Relaxed surfaces of SiBNi4 (P-6)

Miller indices refer to the conventional cell with roughly a = 6.0 Å, c = 5.6 Å. A slab's termination, or an adsorbate's site, needn't be the most stable one. Unless it was free, the lattice is the bulk crystal's, which may come from another functional.

A (10-11) slab (9 B, 36 Ni and 9 Si atoms), relaxed in r2SCAN with the first 18 atoms held:
54
Lattice="5.9507 0 0 2.9753 7.6796 0 0 0 24.8666" pbc="T T F"
Ni 4.483 2.105 10.811
Si 2.975 5.374 11.441
Ni 7.847 7.38 11.461
Ni 2.362 3.188 11.621
Ni 0.741 1.261 11.743
B 5.951 3.155 11.749
Ni 6.635 5.082 11.764
Si 2.975 0.958 12.078
Ni 4.668 6.667 12.249
Ni 4.498 4.189 12.751
Ni 4.872 1.697 13.268
B 2.975 7.485 13.352
Ni 6.719 3.393 13.63
Ni 2.362 5.413 13.635
B 5.951 5.288 13.68
Ni 6.677 7.188 13.68
Si 2.975 3.069 13.988
Ni 1.693 0.984 14.056
Ni 7.525 5.661 7.196
Si 2.985 0.957 7.491
Ni 2.087 3.016 7.863
Ni 0.685 0.844 7.997
Si 5.992 4.22 8.031
Ni 3.752 4.671 7.977
B 3.174 6.536 7.992
Ni 5.291 6.534 8.004
Ni 4.537 2.379 8.426
Ni 7.511 7.559 8.804
Ni 7.857 5.075 9.491
B 3.054 3.269 9.606
B 5.889 1.033 9.849
Ni 2.431 1.189 9.775
Ni 6.628 2.901 9.832
Ni 3.748 6.878 9.889
Ni 4.738 4.475 10.215
Si 5.989 6.55 10.193
Ni 4.481 6.34 14.653
Ni 4.811 3.94 15.205
Si 6.016 1.973 15.297
Ni 8.333 7.465 15.366
Ni 3.667 1.637 15.536
Ni 6.691 5.457 15.525
B 5.956 7.376 15.585
Si 2.959 5.199 15.963
Ni 1.651 3.189 16.474
Ni 1.581 0.747 16.654
B 5.866 4.106 17.077
Ni 4.93 5.971 17.103
Ni 3.751 0.001 17.417
B 3.128 1.943 17.4
Ni 5.358 1.921 17.393
Ni 3.85 3.778 17.466
Si 2.982 7.203 17.715
Ni 7.527 5.305 17.764

A (10-11) slab (18 B, 72 Ni and 18 Si atoms), relaxed in r2SCAN with the first 38 atoms held:
108
Lattice="8.2358 0 0 3.9362 11.0975 0 0 0 25.4423" pbc="T T F"
Ni 1.433 2.129 10.811
Ni 7.519 7.677 10.811
Si 3.936 4.716 11.441
Si 10.022 10.265 11.441
Ni 7.567 0.898 11.461
Ni 5.417 6.447 11.461
Ni 1.676 4.498 11.621
Ni 7.762 10.047 11.621
B 2.942 1.14 11.749
Ni 7.529 5.313 11.743
B 9.028 6.688 11.749
Ni 5.38 10.862 11.743
Ni 4.986 1.197 11.764
Ni 2.836 6.746 11.764
Si 8.054 3.12 12.078
Si 5.904 8.669 12.078
Ni 5.753 3.605 12.249
Ni 3.604 9.153 12.249
Ni 3.381 2.868 12.751
Ni 9.467 8.417 12.751
Ni 1.192 1.619 13.268
Ni 7.278 7.168 13.268
B 5.904 5.478 13.352
B 11.99 11.027 13.352
Ni 3.442 0.51 13.63
Ni 3.751 5.302 13.635
Ni 9.528 6.058 13.63
Ni 9.837 10.851 13.635
B 4.931 1.91 13.68
Ni 6.964 1.919 13.68
B 2.781 7.459 13.68
Ni 4.815 7.468 13.68
Si 1.786 3.883 13.988
Si 7.872 9.432 13.988
Ni 7.615 4.326 14.056
Ni 5.465 9.875 14.056
Ni 5.369 3.654 14.632
Ni 11.455 9.202 14.632
Ni 5.84 0.565 7.2
Si 8.024 3.1 7.496
Si 5.951 8.66 7.513
Ni 9.61 4.695 7.894
Ni 7.533 10.231 7.872
Si 3.918 1.475 8.009
Ni 5.819 2.966 8.037
Ni 3.528 3.72 7.964
Ni 7.074 5.182 7.988
Ni 3.733 8.515 8.024
Ni 9.676 9.279 8
B 11.2 10.492 7.973
Ni 4.986 10.761 7.995
B 5.042 4.935 8.106
Si 10.109 7.041 8.102
Ni 1.674 2.184 8.435
Ni 7.835 7.692 8.432
Ni 7.6 1.263 8.8
Ni 5.5 6.817 8.802
Ni 3.366 5.664 9.325
Ni 5.408 0.069 9.497
B 2.036 3.908 9.603
B 8.093 9.421 9.613
B 0.934 0.436 9.849
Ni 2.942 0.426 9.827
Ni 8.071 3.711 9.784
B 7.077 5.973 9.826
Ni 5.926 9.267 9.784
Ni 5.65 4.544 9.937
Ni 9.087 5.955 9.859
Ni 11.698 10.085 9.889
Si 6.136 2.329 10.211
Ni 3.744 2.759 10.211
Si 3.985 7.87 10.187
Ni 9.814 8.303 10.238
Ni 3.289 2.468 15.208
Si 1.882 0.691 15.339
Si 7.927 6.191 15.292
Ni 9.323 8.039 15.261
Ni 7.856 0.473 15.354
Ni 5.637 6.011 15.374
Ni 5.401 1.3 15.539
Ni 3.181 6.824 15.517
Ni 6.735 8.223 15.522
B 6.89 2.695 15.552
Ni 8.946 2.742 15.553
B 4.707 8.195 15.608
Si 3.723 4.656 15.977
Si 9.945 10.228 15.97
Ni 7.64 10.532 15.972
Ni 9.632 5.186 16.53
Ni 5.213 9.919 16.649
Ni 7.32 4.363 16.662
B 3.727 1.433 17.128
Ni 5.117 3.124 17.103
B 9.871 7.147 17.117
Ni 11.299 8.645 17.105
Ni 7.342 2.049 17.377
Ni 2.676 3.25 17.423
B 8.942 3.342 17.429
Ni 7.725 6.854 17.377
Ni 5.308 7.618 17.443
B 6.906 8.945 17.401
Ni 1.411 1.253 17.464
Ni 8.874 8.986 17.55
Si 5.638 5.395 17.72
Si 11.702 10.918 17.74
Ni 5.437 0.408 17.777
Ni 3.375 6.029 17.765
Ni 7.059 10.806 18.184

A (11-22) slab (15 B, 60 Ni and 15 Si atoms), relaxed in r2SCAN with the first 29 atoms held:
90
Lattice="8.2358 0 0 0 10.3068 0 0 0 23.2604" pbc="T T F"
B 0.995 0 10.086
Ni 3.028 0.009 10.09
B 5.091 5.153 10.064
Ni 7.136 5.202 10.1
Si 6.086 1.718 11.104
B 1.968 3.436 11.104
Si 1.968 6.871 11.104
Si 6.086 8.589 11.104
Ni 3.826 8.32 11.19
Ni 3.678 2.104 11.331
Ni 8.05 3.167 11.301
Ni 7.903 7.258 11.442
Ni 1.433 1.266 11.616
Ni 5.591 3.871 11.577
Ni 5.531 6.387 11.635
Ni 1.443 9.032 11.606
Ni 3.342 5.036 11.652
Ni 7.567 10.189 11.764
B 2.942 0 12.121
Ni 0.878 5.162 12.146
B 7.081 5.153 12.143
Ni 4.986 0.048 12.156
Si 8.054 1.718 13.161
Ni 1.676 3.167 13.247
Si 3.936 3.436 13.161
Si 3.936 6.871 13.161
B 8.054 8.589 13.161
Ni 1.529 7.258 13.388
Ni 5.901 8.32 13.358
Si 2.228 8.524 6.922
Si 2.347 1.763 7.094
Si 6.419 6.923 7.055
Ni 8.195 2.092 7.252
Ni 4.215 3.142 7.285
Ni 0.006 8.297 7.269
B 6.443 3.374 7.38
Ni 7.747 5.02 7.399
Ni 4.109 7.373 7.434
Ni 1.801 3.902 7.547
Ni 5.916 1.352 7.594
Ni 1.76 6.376 7.589
Ni 5.925 9.084 7.575
Ni 3.724 10.082 7.655
B 7.423 0.03 7.813
B 3.308 5.154 7.862
Ni 1.186 0.045 8.021
Ni 5.329 5.153 7.995
Si 4.078 1.684 9.001
Si 8.17 3.464 8.97
Si 0.033 6.828 9.021
B 4.109 8.594 9.075
Ni 1.958 8.316 9.247
Ni 5.884 3.147 9.297
Ni 5.835 7.264 9.315
Ni 1.765 2.146 9.429
Ni 7.676 1.223 9.536
Ni 3.568 3.896 9.521
Ni 3.577 6.39 9.527
Ni 7.74 9.043 9.511
Ni 5.475 10.206 9.622
Ni 1.447 5.008 9.742
Ni 5.726 2.101 13.476
Ni 3.333 1.256 13.648
Ni 7.485 3.856 13.606
Ni 7.516 6.404 13.712
Ni 3.453 9.009 13.671
Ni 1.193 10.091 13.748
Ni 5.386 5.114 13.785
Ni 6.944 0.038 14.149
Ni 2.785 5.179 14.11
B 4.893 0.058 14.206
B 0.756 5.107 14.174
B 5.882 3.384 15.215
Ni 7.842 8.35 15.171
Si 1.77 1.777 15.32
Ni 7.624 2.154 15.446
Ni 3.675 3.154 15.381
Si 6.032 6.898 15.442
Ni 3.682 7.059 15.454
Si 1.9 8.526 15.482
Ni 3.207 0.045 15.707
Ni 5.333 1.32 15.702
Ni 1.301 3.938 15.697
Ni 7.274 4.88 15.68
Ni 1.247 6.323 15.705
Ni 5.437 9.148 15.712
Ni 0.606 0.051 16.108
B 6.912 0.192 16.102
Ni 4.889 5.021 16.134
B 2.918 5.143 16.065

A (10-10) slab (9 B, 36 Ni and 9 Si atoms), relaxed in r2SCAN with the first 18 atoms held:
54
Lattice="5.6937 0 0 0 5.9507 0 0 0 28.3775" pbc="T T F"
Ni 1.501 4.258 12.143
Ni 4.193 4.258 12.143
Si 0 0 12.412
B 2.847 0 12.412
Ni 0 2.291 12.848
Ni 2.847 2.249 12.855
Ni 1.501 0.614 14.012
Ni 4.193 0.614 14.012
B 1.439 2.975 14.13
B 4.255 2.975 14.13
Ni 2.847 4.443 14.138
Ni 0 4.428 14.178
Ni 0 2.207 15.364
Ni 2.847 2.234 15.396
Si 0 0 15.848
Si 2.847 0 15.848
Ni 1.501 4.054 16.234
Ni 4.193 4.054 16.234
Ni 1.528 1.455 7.126
Ni 4.166 1.455 7.126
Si 0 3.091 7.09
B 2.847 2.873 7.567
Ni 2.847 5.234 7.648
Ni 0 5.32 7.633
Ni 1.449 3.608 8.82
Ni 4.245 3.608 8.82
B 1.437 5.918 8.903
B 4.256 5.918 8.903
Ni 0 1.442 9.029
Ni 2.847 1.434 9.069
Ni 0 5.179 10.192
Ni 2.847 5.189 10.228
Si 0 2.967 10.696
Si 2.847 2.979 10.701
Ni 1.499 1.062 11.096
Ni 4.194 1.062 11.096
Ni 1.498 1.273 17.286
Ni 4.195 1.273 17.286
Si 0 2.982 17.566
B 2.847 2.969 17.583
Ni 2.847 5.213 18.01
Ni 0 5.255 17.999
Ni 1.495 3.606 19.202
Ni 4.199 3.606 19.202
B 1.438 0.013 19.304
B 4.255 0.013 19.304
Ni 0 1.45 19.27
Ni 2.847 1.476 19.261
Ni 0 5.213 20.521
Ni 2.847 5.236 20.564
Si 0 3.008 21.027
Si 2.847 3.005 21.078
Ni 1.421 1.257 21.204
Ni 4.273 1.257 21.204

A (0001) slab (6 B, 24 Ni and 6 Si atoms), relaxed in r2SCAN with the first 18 atoms held:
36
Lattice="5.9507 0 0 -2.9753 5.1534 0 0 0 24.0212" pbc="T T F"
Ni 0.685 1.282 9.837
Si 2.975 1.718 9.837
Si 0 3.436 9.837
Ni -2.207 3.919 9.837
Ni 1.523 5.105 9.837
B 0 0 11.275
Ni 2.362 0.118 11.338
Ni 4.668 1.987 11.338
Ni 1.896 3.049 11.338
Ni 0.726 1.275 12.684
B 2.975 1.718 12.684
Si 0 3.436 12.684
Ni -2.234 3.887 12.684
Ni 1.508 5.145 12.684
Ni 2.362 0.118 14.03
Ni 4.668 1.987 14.03
Ni 1.896 3.049 14.03
B 0 0 14.092
Si 0 3.436 6.936
Ni 4.338 0.102 7.058
Ni 0.895 1.345 7.058
Ni 3.693 3.706 7.058
B 2.975 1.718 7.5
B 0 0 8.277
Ni -1.144 1.995 8.356
Ni 1.819 3.165 8.356
Ni -0.676 5.146 8.356
Ni 0.735 1.298 15.477
Ni -2.218 3.868 15.477
Ni 1.484 5.14 15.477
Si 0 3.436 15.606
Si 2.975 1.718 15.731
B 0 0 16.811
Ni -1.057 1.877 16.926
Ni 1.878 3.3 16.926
Ni -0.821 5.13 16.926

A (12-32) slab (21 B, 84 Ni and 21 Si atoms), relaxed in r2SCAN with the first 44 atoms held:
126
Lattice="8.2358 0 0 -0.3633 13.1881 0 0 0 25.2328" pbc="T T F"
Ni 1.972 3.996 10.955
Ni 1.897 10.66 11.042
Ni 2.341 6.582 11.096
Ni 2.14 13.162 11.131
Ni 4.431 3.273 11.179
Ni 4.279 9.844 11.161
B 8.054 3.909 11.277
Si 7.872 10.503 11.277
Ni 0.908 1.909 11.539
B 2.942 1.918 11.536
Ni 0.737 8.466 11.556
B 2.781 8.526 11.553
Ni 6.68 2.316 11.846
Ni -0.031 6.022 11.789
Si 5.904 6.535 11.813
Ni 6.392 8.841 11.759
Si 5.723 13.129 11.813
Ni -0.105 12.686 11.877
Ni 4.047 5.349 12.65
Ni 3.758 11.873 12.562
Ni 4.491 1.271 12.703
Ni 4.29 7.851 12.738
Ni 6.429 4.533 12.768
Ni 6.217 11.151 12.786
Si 1.786 5.192 12.884
B 1.605 11.786 12.884
Ni 2.694 9.787 13.147
B 4.728 9.795 13.144
Ni 2.887 3.155 13.163
B 4.931 3.215 13.161
Ni 2.119 0.711 13.397
Si 8.054 1.224 13.42
Ni 0.306 3.53 13.367
Si 7.872 7.818 13.42
Ni 2.044 7.375 13.484
Ni 0.231 10.194 13.454
Ni 5.908 6.562 14.17
Ni 6.197 0.038 14.257
Ni 6.44 2.54 14.346
Ni 6.278 9.148 14.311
Ni 0.131 5.84 14.394
Ni -0.02 12.41 14.376
B 3.755 6.476 14.492
Si 3.573 13.07 14.492
Si 8.137 2.607 7.046
Ni 2.219 2.126 7.31
Ni 0.502 4.804 7.292
Ni 6.165 1.426 7.856
Ni 6.564 3.982 7.908
Si 3.9 7.862 7.939
Ni 0.36 0.627 7.972
Ni 0.219 7.215 7.998
Ni 6.109 8.245 8.082
Ni 6.553 10.683 8.078
B 4.042 1.211 8.157
Ni 4.677 12.497 8.246
Ni 5.059 5.896 8.316
B 7.071 5.875 8.347
Ni 4.313 3.219 8.385
B 6.645 12.635 8.412
Si 2.14 4.021 8.555
Ni 2.472 6.289 8.625
Si 1.902 10.675 8.636
Ni 2.26 12.993 8.597
Ni 4.3 9.987 8.653
Ni -0.065 9.338 9.303
Ni 0.135 11.874 9.428
Ni 0.146 2.822 9.453
Ni 2.331 8.627 9.526
Ni 2.534 1.983 9.627
Ni 0.403 5.304 9.586
Si 6.098 2.659 9.69
B 6.013 9.339 9.73
B 1.02 0.642 9.894
B 0.848 7.278 9.861
Ni 7.24 0.657 10.014
Ni 7.041 7.25 9.973
Si 3.938 5.221 10.143
Si 3.69 11.804 10.138
Ni 4.65 0.9 10.182
Ni 6.334 4.849 10.246
Ni 4.525 7.604 10.205
Ni 5.997 11.465 10.218
B 6.905 4.465 14.747
B 6.702 11.093 14.717
Ni 4.869 4.468 14.82
Ni 4.664 11.014 14.823
Si 1.717 2.51 14.989
Si 1.619 9.089 14.993
Ni 2.119 11.367 15.015
Ni 4.123 2.102 15.108
Ni 2.405 4.783 15.054
Ni 3.935 8.523 15.056
Ni 8.028 1.319 15.771
Ni 7.858 7.845 15.804
Ni -0.027 10.366 15.842
Ni 2.233 0.484 15.893
Ni 1.983 7.049 15.855
B 5.832 1.182 15.991
Ni 0.196 3.917 16.039
B 0.483 12.256 16.349
Ni 6.698 12.331 16.302
Ni 6.667 5.607 16.38
B 0.41 5.906 16.414
Si 5.722 7.687 16.351
Ni 4.075 6.162 16.525
Ni 6.108 3.126 16.655
Ni 6.007 9.901 16.786
Ni 4.137 12.767 16.766
Si 3.852 3.903 16.856
Si 3.686 10.459 16.851
Ni 1.972 2.525 17.268
Ni 1.732 9.236 17.284
B 7.932 9.116 17.416
Ni 4.257 1.785 17.548
Ni 1.954 5.193 17.49
Ni 4.021 8.39 17.602
Ni 1.976 11.794 17.57
B 2.534 7.172 17.742
B 2.743 0.594 17.794
Si 8.006 2.528 17.803
Ni 0.727 0.37 17.886
Ni 6.441 0.891 17.857
Ni 0.559 7.239 17.891
Ni 7.885 11.017 18.057
Si 5.713 11.757 18.203

A (11-21) slab (12 B, 48 Ni and 12 Si atoms), relaxed in r2SCAN with the first 28 atoms held:
72
Lattice="8.2358 0 0 1.7864 8.0397 0 0 0 24.308" pbc="T T F"
Ni 0.258 0.056 10.22
Ni 4.491 1.959 10.676
Ni 2.887 3.898 10.75
B 4.931 3.955 10.735
Ni 8.541 4.305 10.874
Ni 5.908 7.437 11.055
Si 8.054 2.056 11.387
Ni 8.367 6.774 11.418
B 3.755 7.416 11.387
Ni 2.119 1.549 11.467
Ni 6.44 3.531 12.031
Ni 4.844 5.51 12.044
B 6.878 5.517 12.04
Ni 2.381 5.97 12.264
Ni 6.197 1.062 12.445
Ni 0.343 0.286 12.724
Si 3.936 0.955 12.706
Si 1.786 3.635 12.706
Ni 4.194 3.214 12.857
Ni 8.427 5.117 13.313
Ni 6.823 7.055 13.387
B 8.867 7.113 13.372
Ni 4.242 7.463 13.511
Ni 8.058 2.555 13.692
B 5.904 2.534 14.024
Si 3.755 5.214 14.024
Ni 2.281 1.892 14.055
Ni 6.055 4.707 14.104
Ni 4.463 7.679 7.18
Si 6.012 2.547 7.329
Ni 8.245 2.906 7.419
Si 4.023 5.462 7.5
Ni 2.436 2.083 7.557
Ni 6.435 4.749 7.707
B 0.991 0.839 8.028
Ni 7.218 0.736 8.096
Ni 2.372 6.908 8.093
Ni 4.622 1.119 8.339
Ni 1.961 4.406 8.336
Si 5.973 6.903 8.638
Ni 4.406 3.607 8.716
Ni 8.243 6.355 8.696
B 8.114 4.275 8.837
Ni 2.506 0.347 9.429
B 2.976 2.324 9.416
Ni 0.959 2.396 9.466
Ni 6.649 2.791 9.602
Ni 4.031 5.931 9.849
Si 6.092 0.43 10.022
Ni 6.424 5.176 10.099
Si 1.763 5.837 10.051
B 0.816 0.6 14.649
Ni 2.11 6.642 14.605
Ni 7.026 0.611 14.697
Ni 4.493 0.996 14.962
Ni 1.838 4.123 14.955
Ni 4.212 3.406 15.272
Si 5.701 6.81 15.44
Ni 8.037 6.412 15.567
Si 7.962 4.154 15.667
Ni 2.247 0.212 15.978
Ni 0.655 2.06 16.026
B 2.693 2.182 16.03
Ni 6.363 2.604 15.971
B 1.666 5.645 16.336
Ni 3.731 5.747 16.307
Ni 6.064 4.956 16.603
Si 6.001 0.438 16.731
Ni 1.696 7.626 16.674
Ni 4.284 1.998 17.23
Ni 2.533 3.818 17.162
B 4.479 3.998 17.157

A (11-20) slab (12 B, 48 Ni and 12 Si atoms), relaxed in r2SCAN with the first 28 atoms held:
72
Lattice="5.6937 0 0 0 10.3068 0 0 0 25.1414" pbc="T T F"
Ni 1.501 2.104 10.354
Ni 4.193 2.104 10.354
Ni 1.501 5.036 10.819
Ni 4.193 5.036 10.819
B 1.439 0 11.433
B 4.255 0 11.433
Si 0 3.436 11.433
B 2.847 3.436 11.433
Si 0 6.871 11.433
Si 2.847 6.871 11.433
Ni 0 9.025 12.117
Ni 0 1.234 12.201
Ni 2.847 1.266 12.174
Ni 2.847 9.032 12.159
Ni 2.847 5.162 12.941
Ni 0 5.202 12.955
Ni 1.501 3.167 13.125
Ni 4.193 3.167 13.125
Ni 1.501 7.258 13.329
Ni 4.193 7.258 13.329
Ni 1.501 10.189 13.794
Ni 4.193 10.189 13.794
Si 0 1.718 14.408
Si 2.847 1.718 14.408
B 1.439 5.153 14.408
B 4.255 5.153 14.408
Si 0 8.589 14.408
B 2.847 8.589 14.408
Ni 2.847 5.232 7.06
Ni 0 5.3 7.072
Ni 1.39 3.201 7.368
Ni 4.304 3.201 7.368
Ni 1.601 7.353 7.518
Ni 4.093 7.353 7.518
Ni 1.56 10.123 7.879
Ni 4.134 10.123 7.879
Si 0 1.656 8.333
Si 2.847 1.714 8.315
Si 0 8.596 8.341
B 1.43 5.139 8.43
B 4.264 5.139 8.43
B 2.847 8.617 8.519
Ni 0 3.881 9.2
Ni 2.847 3.864 9.212
Ni 0 6.406 9.239
Ni 2.847 6.388 9.259
Ni 2.847 0.03 9.982
Ni 0 0.061 9.966
Ni 1.475 8.332 10.136
Ni 4.219 8.332 10.136
Ni 0 3.892 15.129
Ni 2.847 3.88 15.117
Ni 0 6.366 15.199
Ni 2.847 6.388 15.173
Ni 0 0.04 15.917
Ni 2.847 0.021 15.897
Ni 1.516 8.312 16.083
Ni 4.178 8.312 16.083
Ni 1.436 2.12 16.299
Ni 4.258 2.12 16.299
Ni 1.523 4.99 16.881
Ni 4.171 4.99 16.881
B 2.847 3.354 17.064
B 1.444 0.036 17.412
B 4.25 0.036 17.412
Si 0 6.834 17.408
Si 2.847 6.847 17.434
Si 0 3.408 17.588
Ni 2.847 1.316 18.041
Ni 0 9.026 17.967
Ni 2.847 9.067 18.043
Ni 0 1.208 18.103

A (10-12) slab (15 B, 60 Ni and 15 Si atoms), relaxed in r2SCAN with the first 32 atoms held:
90
Lattice="5.9507 0 0 0 11.7749 0 0 0 26.2745" pbc="T T F"
B 2.975 2.88 11.139
Si 0 8.768 11.139
Ni 3.66 8.386 11.35
Ni 0.726 2.493 11.353
Ni 1.896 4.697 11.674
Ni 4.872 10.659 11.809
Ni 4.483 1.369 11.974
Ni 1.523 7.222 11.993
Ni 4.668 3.766 12.187
Ni 1.693 9.729 12.323
Ni 0.741 0.268 12.582
Ni 3.743 6.184 12.566
Si 0 5.76 12.8
Si 2.975 11.648 12.8
Ni 2.362 2.13 13.091
B 0 2.058 13.202
B 2.975 7.96 13.229
Ni 5.337 8.093 13.226
Si 2.975 4.257 13.631
B 0 10.144 13.631
Ni 0.685 3.875 13.842
Ni 3.702 9.757 13.845
Ni 4.872 0.186 14.165
Ni 1.896 6.148 14.301
Ni 4.498 2.711 14.485
Ni 1.508 8.633 14.466
Ni 1.693 11.03 14.679
Ni 4.668 5.218 14.815
Ni 0.768 1.673 15.058
Ni 3.716 7.532 15.074
Si 2.975 1.249 15.292
Si 0 7.137 15.292
Ni 4.425 10.589 7.237
Ni 1.576 4.671 7.304
Ni 4.876 1.166 7.392
Ni 1.581 7.048 7.547
Ni 3.811 3.522 7.748
Si 2.911 8.948 7.699
Si 0.06 3.123 7.849
Ni 0.636 9.284 7.773
B 3.18 5.346 8.146
Ni 5.39 5.437 8.241
Ni 2.232 11.105 8.249
B 0.098 11.181 8.172
Si 2.93 1.483 8.371
B 5.928 7.443 8.722
Ni 3.74 7.099 8.816
Ni 0.711 1.185 8.929
Ni 4.759 9.245 9.228
Ni 1.959 3.33 9.367
Ni 1.552 5.889 9.539
Ni 4.485 11.757 9.488
Ni 1.773 8.347 9.744
Ni 4.589 2.458 9.836
Ni 3.743 4.811 10.049
Ni 0.724 10.704 10.095
Si 0.009 4.37 10.278
Si 2.955 10.328 10.371
Ni 5.33 6.644 10.595
Ni 2.406 0.887 10.666
B 3.019 6.589 10.712
B 5.92 0.682 10.765
Ni 5.312 9.41 15.6
B 5.946 3.455 15.698
Ni 2.363 3.554 15.724
B 3.04 9.339 15.676
B 2.986 5.589 16.097
Si 0.035 11.549 16.155
Ni 0.686 5.242 16.36
Ni 3.656 11.177 16.409
Ni 4.784 1.684 16.651
Ni 1.935 7.379 16.653
Ni 4.483 4.104 16.946
Ni 1.532 9.923 16.853
Ni 4.527 6.482 17.318
Ni 0.776 2.903 17.533
Ni 3.739 8.923 17.583
Ni 1.591 0.519 17.726
Si 5.911 8.446 17.782
Si 2.933 2.582 17.897
Ni 2.406 4.909 17.966
B 0.023 4.682 18.176
B 2.889 10.656 18.223
Ni 5.46 10.728 18.15
B 5.783 1.136 18.378
Ni 3.849 0.636 18.628
Ni 0.677 6.498 18.639
Si 2.872 7.064 18.774
Ni 4.898 2.871 18.966
Ni 1.781 9.017 19.005

A (20-21) slab (15 B, 60 Ni and 15 Si atoms), relaxed in r2SCAN with the first 33 atoms held:
90
Lattice="5.9507 0 0 2.9753 12.4992 0 0 0 26.5" pbc="T T F"
Ni 4.872 0.5 11.091
Si 2.975 1.885 11.294
Ni 2.362 6.603 11.414
B 5.951 6.498 11.496
Si 2.975 11.083 11.685
Ni 6.719 4.678 12.027
Ni 1.693 0.061 12.059
Ni 4.483 7.777 12.084
Ni 6.635 10.903 12.082
Ni 4.872 2.952 12.201
Si 2.975 4.479 12.468
Ni 2.362 9.056 12.524
B 5.951 9.064 12.657
B 5.951 1.177 12.859
Ni 1.693 2.514 13.169
Ni 6.692 7.259 13.23
Ni 3.702 0.995 13.262
Ni 4.498 10.355 13.294
Ni 4.872 5.687 13.438
Si 2.975 7.073 13.641
B 5.951 11.685 13.843
Ni 8.312 11.79 13.762
Si 5.951 3.771 14.033
Ni 1.508 0.465 14.432
Ni 3.66 3.591 14.429
Ni 1.693 5.249 14.406
Ni 6.719 9.866 14.374
Ni 4.872 8.14 14.548
Si 2.975 9.666 14.815
Ni 5.337 1.744 14.872
B 2.975 1.752 15.004
B 5.951 6.364 15.206
Ni 7.643 7.701 15.516
Si 3.039 0.455 6.998
Ni 0.76 0.459 7.42
Ni 7.516 10.127 7.544
Ni 4.469 2.145 7.562
B 3.184 11.14 8.132
Ni 5.304 11.127 8.13
Ni 0.769 3.194 8.515
B 3.121 3.345 8.479
Ni 4.669 4.586 8.513
Ni 3.75 9.33 8.533
Ni 7.56 12.401 8.551
Si 5.99 8.97 8.773
B 5.96 1.408 8.997
Ni 2.431 1.505 8.968
Ni 2.044 7.821 8.972
Si 2.901 5.772 9.092
Ni 6.593 5.793 9.707
Ni 4.532 7.323 9.682
Ni 4.532 2.627 9.833
Ni 3.776 12.151 9.774
Ni 7.91 10.238 9.901
B 6.023 3.932 10.239
Si 6.006 11.859 10.153
Ni 2.301 3.911 10.259
B 3.039 8.508 10.577
Ni 4.706 9.862 10.752
Ni 0.757 2.055 10.857
Ni 4.497 5.169 10.924
Ni 6.619 8.299 10.908
Ni 1.511 3.001 15.611
Ni 3.704 6.172 15.601
Ni 6.669 12.399 15.554
Ni 4.799 10.862 15.746
Si 2.96 12.315 16.044
Ni 5.334 4.432 16.148
B 2.972 4.351 16.213
Si 6.02 9.016 16.386
Ni 3.75 2.59 16.72
Ni 1.514 5.619 16.723
Ni 3.686 8.728 16.679
Ni 1.982 0.937 16.948
Ni 5.394 6.933 17.118
Ni 7.588 10.59 17.116
Si 5.957 2.246 17.278
B 2.887 6.951 17.363
B 5.839 11.639 17.462
Ni 4.539 0.45 17.742
Ni 1.728 3.56 17.945
Ni 3.708 5.189 17.92
Ni 3.801 11.523 17.95
Ni 7.566 8.407 18.034
B 3.184 9.694 18.346
Si 5.914 4.936 18.393
Ni 5.323 9.724 18.353
Ni 3.77 7.818 18.944
Ni 1.702 6.204 19.013
Si 5.948 7.628 19.361
